Relaxed structures from a DFT study of these cases:
- Al vacancy in Al8Mo3 (C2/m)
- Mo vacancy in Al8Mo3 (C2/m)
- Al on Mo's site in Al8Mo3 (C2/m)
- Mo on Al's site in Al8Mo3 (C2/m)
- Mo on Al's site paired with interstitial Al in Al8Mo3 (C2/m)
- interstitial Mo in Al8Mo3 (C2/m)

They can include metastable forms and reference structures, such as a clean host or a free molecule. Learned potentials proposed many of the starting structures, and made any amorphous part.

A periodic cell (Al71Mo27), relaxed in r2SCAN:
98
Lattice="0 10.8969 0 7.2788 0 9.8477 6.4837 -5.4485 -9.8477" pbc="T T T"
Mo 6.487 -1.815 -9.84
Mo 6.493 1.816 -9.824
Mo 6.487 5.447 -9.84
Al 5.778 -3.633 -8.084
Al 5.782 0.009 -8.063
Al 5.782 3.622 -8.063
Al 7.682 -1.835 -7.136
Al 7.682 5.467 -7.136
Al 7.754 1.816 -7.019
Mo 4.971 -1.819 -6.487
Mo 4.971 5.45 -6.487
Mo 5.004 1.816 -6.397
Al 6.819 -0.072 -5.353
Al 6.819 3.703 -5.353
Al 6.831 -3.633 -5.333
Al 8.852 -1.818 -4.519
Al 4.221 -0.062 -4.504
Al 4.221 3.694 -4.504
Al 8.852 5.449 -4.519
Al 4.243 7.264 -4.509
Mo 10.684 -3.633 -3.357
Mo 6.084 -1.815 -3.372
Mo 10.712 -0.038 -3.357
Mo 5.976 1.816 -3.428
Mo 10.712 3.669 -3.357
Mo 6.084 5.446 -3.372
Al 8.025 0.12 -2.88
Al 8.025 3.512 -2.881
Al 7.983 -3.633 -2.743
Al 3.391 -1.831 -2.71
Al 3.378 1.816 -2.732
Al 3.391 5.462 -2.71
Al 9.861 -1.808 -1.778
Al 5.305 0.001 -1.772
Al 9.896 1.816 -1.804
Al 5.305 3.63 -1.772
Al 9.861 5.44 -1.778
Al 5.304 7.264 -1.764
Al 11.839 -3.633 -0.889
Al 7.268 -1.775 -0.928
Al 2.668 -0.009 -0.887
Al 11.844 0 -0.893
Al 7.258 1.816 -0.925
Al 2.668 3.64 -0.887
Al 11.844 3.631 -0.893
Al 7.268 5.407 -0.928
Al 2.669 7.264 -0.872
Mo 9.177 -3.633 -0.012
Mo 4.591 -1.817 -0.007
Mo 9.186 0.011 0.002
Mo 4.587 1.816 -0.008
Mo 9.186 3.62 0.002
Mo 4.591 5.448 -0.007
Al 11.097 -1.811 0.884
Al 6.51 -0.001 0.879
Al 1.925 1.816 0.876
Al 11.109 1.816 0.895
Al 6.51 3.633 0.879
Al 11.097 5.443 0.884
Al 1.925 5.454 0.907
Al 6.512 7.264 0.862
Al 1.925 9.075 0.907
Al 8.463 -1.815 1.751
Al 3.898 0.002 1.762
Al 8.475 1.816 1.762
Al 3.898 3.629 1.763
Al 8.464 5.446 1.751
Al 3.885 7.264 1.804
Al 10.366 -0.003 2.733
Al 5.785 1.816 2.72
Al 10.366 3.635 2.733
Al 5.775 5.47 2.748
Al 10.358 7.264 2.724
Al 5.775 9.058 2.748
Mo 3.092 5.395 3.348
Mo 7.68 7.264 3.348
Mo 3.092 9.133 3.348
Mo 7.671 0.001 3.355
Mo 3.083 1.816 3.352
Mo 7.671 3.631 3.355
Al 9.502 -1.828 4.513
Al 4.937 0.018 4.506
Al 9.496 1.816 4.518
Al 4.937 3.613 4.506
Al 9.502 5.459 4.513
Al 4.751 7.264 4.55
Al 6.933 1.816 5.338
Al 6.919 5.463 5.33
Al 6.919 9.065 5.33
Mo 8.787 -0.005 6.491
Mo 8.787 3.636 6.491
Mo 8.786 7.264 6.496
Al 6.087 -0.001 7.115
Al 6.087 3.633 7.115
Al 6.069 7.264 7.103
Al 7.968 1.816 8.077
Al 7.967 5.453 8.083
Al 7.967 9.075 8.084

A periodic cell (Al73Mo26), relaxed in r2SCAN:
99
Lattice="0 10.8969 0 7.2788 0 9.8477 6.4837 -5.4485 -9.8477" pbc="T T T"
Al 5.758 -3.633 -8.102
Al 5.776 -0.001 -8.098
Al 5.776 3.632 -8.098
Al 7.683 -1.868 -7.187
Al 7.683 5.498 -7.187
Al 7.654 1.815 -7.084
Mo 4.967 -1.819 -6.503
Mo 4.978 1.815 -6.462
Mo 4.967 5.45 -6.503
Al 6.859 -0.177 -5.439
Al 6.859 3.807 -5.439
Al 6.832 -3.633 -5.335
Al 4.196 -0.095 -4.559
Al 8.898 1.815 -4.553
Al 4.196 3.726 -4.559
Al 8.848 -1.855 -4.506
Al 8.848 5.485 -4.506
Al 4.238 7.264 -4.502
Al 6.072 1.815 -3.904
Mo 10.672 0.003 -3.358
Mo 10.672 3.627 -3.358
Mo 10.695 -3.633 -3.345
Mo 6.103 -1.815 -3.343
Mo 6.103 5.446 -3.343
Al 7.985 0.009 -2.763
Al 7.984 3.621 -2.763
Al 7.994 -3.633 -2.7
Al 3.426 -1.816 -2.688
Al 3.392 1.815 -2.715
Al 3.426 5.447 -2.688
Al 9.878 -1.813 -1.756
Al 5.324 0.159 -1.821
Al 9.848 1.816 -1.769
Al 5.324 3.471 -1.821
Al 9.877 5.444 -1.756
Al 5.303 7.264 -1.743
Al 11.847 -3.633 -0.89
Al 7.241 -1.789 -0.884
Al 2.7 0.006 -0.874
Al 11.841 0.005 -0.891
Al 2.701 3.625 -0.874
Al 11.841 3.626 -0.891
Al 7.241 5.42 -0.884
Al 2.676 7.264 -0.881
Al 7.253 1.816 -0.823
Mo 4.592 -1.804 -0.002
Mo 9.172 0.001 0.017
Mo 9.172 3.63 0.018
Mo 4.592 5.434 -0.003
Mo 9.175 7.264 0.008
Mo 4.571 1.815 0.098
Al 11.083 -1.814 0.877
Al 6.487 0.002 0.909
Al 1.93 1.815 0.862
Al 11.095 1.815 0.889
Al 6.487 3.629 0.909
Al 11.083 5.445 0.877
Al 1.918 5.456 0.887
Al 6.5 7.264 0.881
Al 1.917 9.071 0.887
Al 8.453 -1.815 1.764
Al 3.887 -0.011 1.788
Al 8.449 1.815 1.779
Al 3.887 3.642 1.788
Al 8.453 5.446 1.765
Al 3.885 7.264 1.758
Al 10.34 -0.012 2.711
Al 5.769 1.815 2.738
Al 10.34 3.643 2.711
Al 5.769 5.448 2.74
Al 10.353 7.264 2.714
Al 5.769 9.08 2.739
Mo 7.663 -0.004 3.375
Mo 3.078 1.815 3.362
Mo 7.664 3.634 3.376
Mo 3.057 5.446 3.361
Mo 7.657 7.264 3.364
Mo 3.057 9.082 3.361
Al 9.499 -1.841 4.511
Al 4.936 0.001 4.521
Al 9.536 1.815 4.505
Al 4.936 3.63 4.521
Al 9.499 5.472 4.511
Al 4.951 7.264 4.51
Al 6.945 1.815 5.338
Al 6.939 5.443 5.348
Al 6.939 9.084 5.348
Mo 8.821 0.005 6.496
Mo 8.821 3.625 6.496
Mo 8.797 7.264 6.502
Al 6.1 0 7.121
Al 6.1 3.631 7.121
Al 6.097 7.264 7.122
Al 7.992 1.815 8.087
Al 7.992 5.439 8.08
Al 7.992 9.088 8.08
Mo 7.278 0 9.846
Mo 7.278 3.631 9.846
Mo 7.281 7.264 9.84

A periodic cell (Al73Mo26), relaxed in r2SCAN:
99
Lattice="0 10.8969 0 7.2788 0 9.8477 6.4837 -5.4485 -9.8477" pbc="T T T"
Al 5.778 -3.632 -8.061
Al 5.778 -0.027 -8.043
Al 5.778 3.659 -8.044
Al 7.661 -1.836 -7.099
Al 7.661 5.468 -7.1
Al 7.65 1.816 -7.046
Mo 4.957 -1.827 -6.466
Mo 4.947 1.816 -6.475
Mo 4.957 5.459 -6.466
Al 6.815 -3.633 -5.318
Al 6.816 -0.033 -5.316
Al 6.816 3.665 -5.316
Al 8.835 -1.824 -4.508
Al 4.24 0.002 -4.508
Al 8.832 1.816 -4.503
Al 4.24 3.63 -4.509
Al 8.835 5.456 -4.508
Al 4.236 7.265 -4.501
Mo 10.684 -3.632 -3.362
Mo 6.108 -1.816 -3.351
Mo 10.705 0 -3.356
Mo 6.113 1.816 -3.361
Mo 10.705 3.633 -3.356
Mo 6.108 5.449 -3.351
Al 7.99 -3.632 -2.725
Al 3.407 -1.808 -2.74
Al 8 0 -2.725
Al 3.415 1.816 -2.74
Al 8 3.632 -2.726
Al 3.408 5.44 -2.741
Al 9.871 -1.822 -1.771
Al 5.296 0.001 -1.766
Al 9.903 1.816 -1.754
Al 5.295 3.631 -1.766
Al 9.872 5.455 -1.771
Al 5.292 7.264 -1.769
Al 11.841 -3.632 -0.891
Al 7.257 -1.816 -0.883
Al 2.666 0.012 -0.901
Al 11.844 -0.047 -0.891
Al 7.267 1.816 -0.889
Al 2.666 3.62 -0.901
Al 11.845 3.679 -0.891
Al 7.257 5.448 -0.883
Al 2.678 7.264 -0.915
Mo 4.575 -1.812 -0.004
Mo 0 0.029 0
Mo 9.186 -0.005 0.004
Mo 4.592 1.816 -0.004
Mo 0 3.604 0
Mo 9.186 3.637 0.004
Mo 4.576 5.444 -0.004
Al 0.001 7.264 -0.002
Mo 9.17 7.265 0.004
Al 11.095 -1.829 0.901
Al 6.505 -0.001 0.882
Al 1.922 1.816 0.891
Al 11.085 1.816 0.914
Al 6.505 3.633 0.882
Al 1.917 5.402 0.89
Al 11.095 5.461 0.901
Al 6.495 7.264 0.889
Al 1.917 9.127 0.89
Al 8.466 -1.817 1.765
Al 3.891 0.006 1.771
Al 8.47 1.816 1.768
Al 3.89 3.626 1.77
Al 8.466 5.45 1.765
Al 3.858 7.265 1.753
Al 10.354 -0.008 2.741
Al 5.772 1.816 2.724
Al 10.354 3.64 2.741
Al 5.762 5.449 2.724
Al 10.347 7.265 2.74
Al 5.762 9.08 2.724
Mo 7.654 0 3.35
Mo 7.654 3.632 3.349
Mo 3.078 1.816 3.361
Mo 3.057 5.448 3.356
Mo 7.649 7.265 3.36
Mo 3.057 9.081 3.355
Al 9.521 -1.818 4.508
Al 4.927 0.008 4.506
Al 9.526 1.816 4.5
Al 4.927 3.624 4.506
Al 9.521 5.451 4.508
Al 4.93 7.265 4.502
Al 6.946 1.816 5.316
Al 6.946 5.415 5.314
Al 6.946 9.114 5.314
Mo 8.805 0.011 6.466
Mo 8.805 3.621 6.465
Mo 8.815 7.264 6.475
Al 6.112 7.265 7.044
Al 6.101 0.02 7.098
Al 6.101 3.612 7.098
Al 7.983 5.42 8.042
Al 7.983 9.108 8.042
Al 7.983 1.816 8.06

A periodic cell (Al71Mo28), relaxed in r2SCAN:
99
Lattice="0 10.8969 0 7.2788 0 9.8477 6.4837 -5.4485 -9.8477" pbc="T T T"
Mo 6.491 1.816 -9.834
Al 5.773 -3.633 -8.085
Al 5.764 -0.005 -8.094
Al 5.764 3.636 -8.094
Al 7.664 1.816 -7.185
Al 7.668 -1.833 -7.136
Al 7.668 5.465 -7.136
Mo 4.979 -1.809 -6.489
Mo 4.988 1.816 -6.476
Mo 4.979 5.441 -6.489
Al 6.826 -3.633 -5.327
Al 6.807 -0.062 -5.32
Al 6.807 3.694 -5.32
Mo 8.712 1.816 -4.67
Al 8.835 -1.865 -4.499
Al 4.234 -0.007 -4.497
Al 4.234 3.639 -4.497
Al 8.835 5.497 -4.499
Al 4.246 7.264 -4.508
Mo 10.699 -3.633 -3.352
Mo 10.689 0.018 -3.407
Mo 6.095 1.816 -3.353
Mo 10.69 3.614 -3.407
Mo 6.097 -1.837 -3.345
Mo 6.097 5.468 -3.345
Al 7.982 0.001 -2.762
Al 7.982 3.631 -2.762
Al 7.992 -3.633 -2.695
Al 3.403 -1.824 -2.725
Al 3.407 1.816 -2.728
Al 3.403 5.455 -2.725
Al 9.881 -1.799 -1.772
Al 5.284 -0.006 -1.774
Al 9.815 1.816 -1.823
Al 5.284 3.637 -1.774
Al 9.881 5.431 -1.772
Al 5.291 7.264 -1.76
Al 11.845 -3.633 -0.887
Al 7.263 -1.803 -0.887
Al 2.676 0.001 -0.892
Al 11.835 0.014 -0.898
Al 7.253 1.816 -0.878
Al 2.676 3.631 -0.892
Al 11.835 3.617 -0.898
Al 7.263 5.435 -0.887
Al 2.676 7.264 -0.882
Mo 9.183 -3.633 -0.005
Mo 4.596 -1.814 -0.004
Mo 0.001 -0.001 0
Mo 9.174 0.009 0.007
Mo 4.591 1.816 -0.005
Mo 0.001 3.633 0
Mo 9.174 3.623 0.007
Mo 4.596 5.446 -0.004
Al 11.091 -1.811 0.883
Al 6.506 0.002 0.886
Al 1.927 1.816 0.879
Al 11.085 1.816 0.889
Al 6.506 3.63 0.887
Al 1.932 5.43 0.887
Al 11.091 5.443 0.883
Al 6.503 7.264 0.882
Al 1.932 9.099 0.887
Al 8.474 -1.817 1.766
Al 3.893 -0.001 1.774
Al 8.473 1.816 1.773
Al 3.893 3.633 1.774
Al 8.475 5.449 1.766
Al 3.868 7.264 1.766
Al 10.362 0.002 2.741
Al 5.778 1.816 2.727
Al 10.362 3.63 2.741
Al 5.778 5.439 2.717
Al 10.36 7.264 2.734
Al 5.778 9.089 2.717
Mo 7.665 -0.002 3.357
Mo 3.073 1.816 3.364
Mo 7.665 3.633 3.357
Mo 3.069 5.443 3.412
Mo 7.651 7.264 3.354
Mo 3.069 9.086 3.412
Al 9.519 -1.821 4.513
Al 4.942 0.014 4.511
Al 9.519 1.816 4.518
Al 4.942 3.618 4.511
Al 9.519 5.453 4.513
Al 4.967 7.264 4.507
Al 6.945 1.816 5.337
Al 6.948 5.437 5.337
Al 6.948 9.092 5.337
Mo 8.796 -0.002 6.492
Mo 8.796 3.634 6.492
Mo 8.793 7.264 6.494
Al 6.1 0 7.115
Al 6.1 3.632 7.115
Al 6.105 7.264 7.121
Al 7.985 1.816 8.08
Al 7.983 5.449 8.083
Al 7.983 9.079 8.083

A periodic cell (Al71Mo28), relaxed in r2SCAN:
99
Lattice="0 10.8969 0 7.2788 0 9.8477 6.4837 -5.4485 -9.8477" pbc="T T T"
Mo 6.482 -1.805 -9.836
Mo 6.482 5.437 -9.836
Al 5.75 -3.633 -8.104
Al 5.888 0.055 -7.996
Al 5.888 3.576 -7.996
Al 7.658 -1.849 -7.157
Al 7.658 5.48 -7.157
Mo 7.819 1.816 -6.844
Mo 4.944 -1.828 -6.505
Mo 4.944 5.46 -6.505
Mo 4.887 1.816 -6.441
Al 6.804 -3.633 -5.353
Al 6.758 -0.121 -5.33
Al 6.758 3.753 -5.33
Al 8.84 -1.871 -4.508
Al 4.193 -0.03 -4.531
Al 4.193 3.661 -4.531
Al 8.84 5.503 -4.508
Al 4.23 7.264 -4.524
Al 8.88 1.816 -4.413
Mo 10.69 -3.633 -3.351
Mo 6.099 -1.824 -3.367
Mo 10.686 -0.003 -3.387
Mo 6.124 1.816 -3.445
Mo 10.686 3.634 -3.387
Mo 6.099 5.455 -3.367
Al 7.988 -3.633 -2.709
Al 3.399 -1.823 -2.736
Al 7.992 -0.029 -2.726
Al 3.392 1.816 -2.74
Al 7.992 3.66 -2.726
Al 3.399 5.455 -2.737
Al 9.896 -1.815 -1.762
Al 5.289 0.006 -1.806
Al 9.899 1.816 -1.765
Al 5.289 3.625 -1.806
Al 9.896 5.446 -1.762
Al 5.286 7.264 -1.777
Al 11.844 -3.633 -0.877
Al 7.254 -1.82 -0.89
Al 2.671 -0.022 -0.887
Al 11.856 0.011 -0.883
Al 7.259 1.816 -0.914
Al 11.856 3.62 -0.883
Al 2.671 3.653 -0.887
Al 7.254 5.452 -0.89
Al 2.683 7.264 -0.902
Mo 9.171 -3.633 -0.013
Mo 4.597 -1.814 -0.023
Mo 9.17 0.002 -0.02
Mo 4.589 1.816 -0.031
Mo 9.17 3.629 -0.02
Mo 4.597 5.445 -0.023
Al 11.098 -1.791 0.885
Al 6.506 0.002 0.866
Al 1.919 1.816 0.859
Al 11.093 1.816 0.904
Al 6.506 3.629 0.866
Al 11.098 5.423 0.885
Al 1.921 5.504 0.907
Al 6.494 7.264 0.882
Al 1.921 9.024 0.907
Al 3.89 0.009 1.74
Al 3.89 3.622 1.74
Al 8.47 -1.815 1.758
Al 8.479 1.816 1.762
Al 8.47 5.446 1.758
Al 3.892 7.264 1.798
Al 10.342 -0.01 2.728
Al 5.779 1.816 2.704
Al 10.342 3.641 2.728
Al 5.769 5.435 2.721
Al 10.344 7.264 2.706
Al 5.769 9.093 2.721
Mo 7.649 0.001 3.345
Mo 3.073 1.816 3.339
Mo 7.649 3.63 3.345
Mo 7.648 7.264 3.348
Mo 3.07 5.394 3.399
Mo 3.07 9.134 3.399
Al 9.499 -1.833 4.502
Al 4.954 0.04 4.504
Al 9.509 1.816 4.499
Al 4.954 3.591 4.504
Al 9.499 5.464 4.502
Al 4.952 7.264 4.499
Al 6.947 1.816 5.332
Al 6.935 5.442 5.333
Al 6.935 9.086 5.333
Mo 8.792 -0.005 6.492
Mo 8.792 3.636 6.492
Mo 8.785 7.264 6.49
Al 6.102 0.002 7.117
Al 6.102 3.629 7.117
Al 6.098 7.264 7.11
Al 7.986 1.816 8.09
Al 7.984 5.451 8.086
Al 7.984 9.078 8.086
Mo 7.282 7.264 9.837

A periodic cell (Al71Mo28), relaxed in r2SCAN:
99
Lattice="0 10.8969 0 7.2788 0 9.8477 6.4837 -5.4485 -9.8477" pbc="T T T"
Al 5.782 -3.633 -8.083
Al 5.779 0.001 -8.081
Al 5.779 3.631 -8.081
Al 7.663 -1.822 -7.115
Al 7.654 1.816 -7.091
Al 7.663 5.453 -7.115
Mo 4.963 -1.817 -6.496
Mo 4.966 1.816 -6.49
Mo 4.963 5.449 -6.496
Al 6.81 -3.633 -5.334
Al 6.819 -0.016 -5.33
Al 6.819 3.647 -5.33
Al 8.819 -1.855 -4.502
Al 4.24 -0.005 -4.519
Al 8.806 1.815 -4.482
Al 4.24 3.636 -4.519
Al 8.818 5.486 -4.502
Al 4.238 7.264 -4.513
Mo 10.694 -3.633 -3.353
Mo 6.103 -1.815 -3.367
Mo 10.69 -0.002 -3.364
Mo 6.104 1.816 -3.371
Mo 10.69 3.633 -3.364
Mo 6.103 5.447 -3.367
Al 7.986 -3.633 -2.717
Al 3.408 -1.813 -2.73
Al 7.992 -0.008 -2.739
Al 3.395 1.816 -2.745
Al 7.992 3.639 -2.739
Al 3.408 5.444 -2.73
Al 9.883 -1.816 -1.768
Al 5.292 0.015 -1.787
Al 9.883 1.815 -1.771
Al 5.292 3.617 -1.787
Al 9.883 5.448 -1.767
Al 5.298 7.264 -1.787
Al 11.852 -3.633 -0.886
Al 7.259 -1.805 -0.897
Al 2.681 -0.003 -0.888
Al 11.846 -0.002 -0.889
Al 7.259 1.816 -0.897
Al 2.681 3.634 -0.888
Al 11.846 3.633 -0.889
Al 7.259 5.437 -0.897
Al 2.699 7.264 -0.874
Mo 4.619 -1.8 -0.062
Mo 4.619 5.431 -0.062
Mo 9.178 -3.633 -0.007
Mo 9.179 0.004 -0.005
Mo 4.585 1.815 0.004
Mo 13.753 1.816 -0.002
Mo 0.008 3.636 0.003
Mo 9.179 3.628 -0.005
Mo 0.007 10.892 0.003
Al 11.095 -1.815 0.886
Al 6.497 0.002 0.873
Al 1.93 1.816 0.888
Al 11.089 1.816 0.887
Al 6.497 3.629 0.873
Al 11.095 5.447 0.886
Al 1.936 5.472 0.9
Al 6.497 7.264 0.869
Al 1.935 9.056 0.9
Al 8.472 -1.816 1.755
Al 3.875 -0.049 1.77
Al 8.463 1.816 1.762
Al 3.876 3.679 1.77
Al 8.472 5.447 1.755
Mo 3.88 7.265 1.819
Al 10.354 0 2.726
Al 5.756 1.815 2.711
Al 10.354 3.632 2.726
Al 5.779 5.456 2.725
Al 10.357 7.264 2.728
Al 5.779 9.072 2.725
Mo 7.651 -0.006 3.345
Mo 7.651 3.637 3.345
Mo 7.672 7.264 3.347
Mo 3.073 1.815 3.353
Mo 3.04 5.456 3.435
Mo 3.04 9.072 3.436
Al 9.518 -1.819 4.51
Al 4.924 0.015 4.515
Al 9.508 1.816 4.505
Al 4.925 3.616 4.515
Al 9.518 5.45 4.51
Al 4.934 7.264 4.547
Al 6.936 1.815 5.332
Al 6.941 5.448 5.334
Al 6.941 9.08 5.334
Mo 8.786 -0.002 6.486
Mo 8.786 3.633 6.486
Mo 8.797 7.264 6.489
Al 6.099 -0.003 7.118
Al 6.099 3.634 7.117
Al 6.103 7.264 7.124
Al 7.99 1.815 8.084
Al 7.996 5.451 8.087
Al 7.996 9.077 8.087

A periodic cell (Al71Mo28), relaxed in r2SCAN:
99
Lattice="0 10.8969 0 7.2788 0 9.8477 6.4837 -5.4485 -9.8477" pbc="T T T"
Mo 6.481 1.816 -9.842
Al 5.775 -3.632 -8.08
Al 5.774 0.004 -8.077
Al 5.774 3.628 -8.077
Al 7.665 -1.823 -7.124
Al 7.67 1.817 -7.097
Al 7.665 5.456 -7.124
Mo 4.969 -1.813 -6.489
Mo 4.975 1.816 -6.457
Mo 4.969 5.446 -6.489
Al 6.82 -3.632 -5.334
Al 6.848 -0.038 -5.344
Al 6.848 3.67 -5.344
Al 8.851 -1.841 -4.522
Al 4.246 -0.023 -4.509
Al 8.855 1.816 -4.525
Al 4.246 3.656 -4.509
Al 8.851 5.474 -4.522
Al 4.244 7.265 -4.504
Mo 10.697 -3.632 -3.363
Mo 6.094 -1.818 -3.362
Mo 10.711 -0.009 -3.373
Mo 6.212 1.816 -3.382
Mo 10.711 3.642 -3.373
Mo 6.094 5.451 -3.362
Al 8.035 -0.042 -2.757
Al 8.035 3.675 -2.757
Al 7.987 -3.632 -2.73
Al 3.401 -1.811 -2.718
Al 3.397 1.816 -2.725
Al 3.401 5.444 -2.718
Al 9.897 -1.821 -1.77
Al 5.272 0.038 -1.751
Al 9.804 1.816 -1.826
Al 5.272 3.595 -1.751
Al 9.897 5.454 -1.77
Al 5.276 7.265 -1.769
Mo 7.198 1.817 -0.989
Al 11.847 -3.632 -0.882
Al 7.233 -1.804 -0.898
Al 2.667 0.008 -0.868
Al 11.841 0.015 -0.894
Al 2.667 3.624 -0.868
Al 11.841 3.618 -0.894
Al 7.233 5.437 -0.898
Al 2.668 7.265 -0.884
Mo 9.171 -3.632 -0.004
Mo 13.754 -1.81 0.005
Mo 9.183 -0.013 -0.017
Mo 9.184 3.646 -0.017
Mo 13.754 5.443 0.005
Mo 4.578 5.455 0.006
Mo 4.578 9.075 0.006
Mo 4.511 1.817 0.093
Al 11.091 -1.808 0.887
Al 6.48 0.022 0.872
Al 1.91 1.816 0.894
Al 11.097 1.816 0.892
Al 6.48 3.611 0.872
Al 11.091 5.441 0.887
Al 1.912 5.455 0.893
Al 6.505 7.265 0.885
Al 1.912 9.075 0.893
Al 8.387 1.817 1.697
Al 8.464 -1.808 1.762
Al 3.867 -0.012 1.782
Al 3.866 3.645 1.782
Al 8.464 5.44 1.762
Al 3.89 7.265 1.772
Al 10.347 0.008 2.727
Al 5.772 1.816 2.747
Al 10.347 3.625 2.727
Al 5.782 5.441 2.723
Al 10.359 7.265 2.731
Al 5.782 9.089 2.723
Mo 7.665 0.003 3.366
Mo 3.07 1.816 3.366
Mo 7.665 3.63 3.366
Mo 3.076 5.448 3.361
Mo 7.667 7.265 3.351
Mo 3.076 9.082 3.361
Al 9.516 -1.817 4.511
Al 4.941 -0.005 4.512
Al 9.516 1.816 4.513
Al 4.941 3.638 4.512
Al 9.516 5.449 4.511
Al 4.947 7.265 4.505
Al 6.947 1.816 5.339
Al 6.944 5.447 5.334
Al 6.944 9.082 5.334
Mo 8.797 0.002 6.495
Mo 8.797 3.631 6.495
Mo 8.794 7.265 6.491
Al 6.104 0.002 7.122
Al 6.104 3.631 7.122
Al 6.095 7.265 7.107
Al 7.984 1.816 8.089
Al 7.983 5.448 8.083
Al 7.983 9.082 8.083
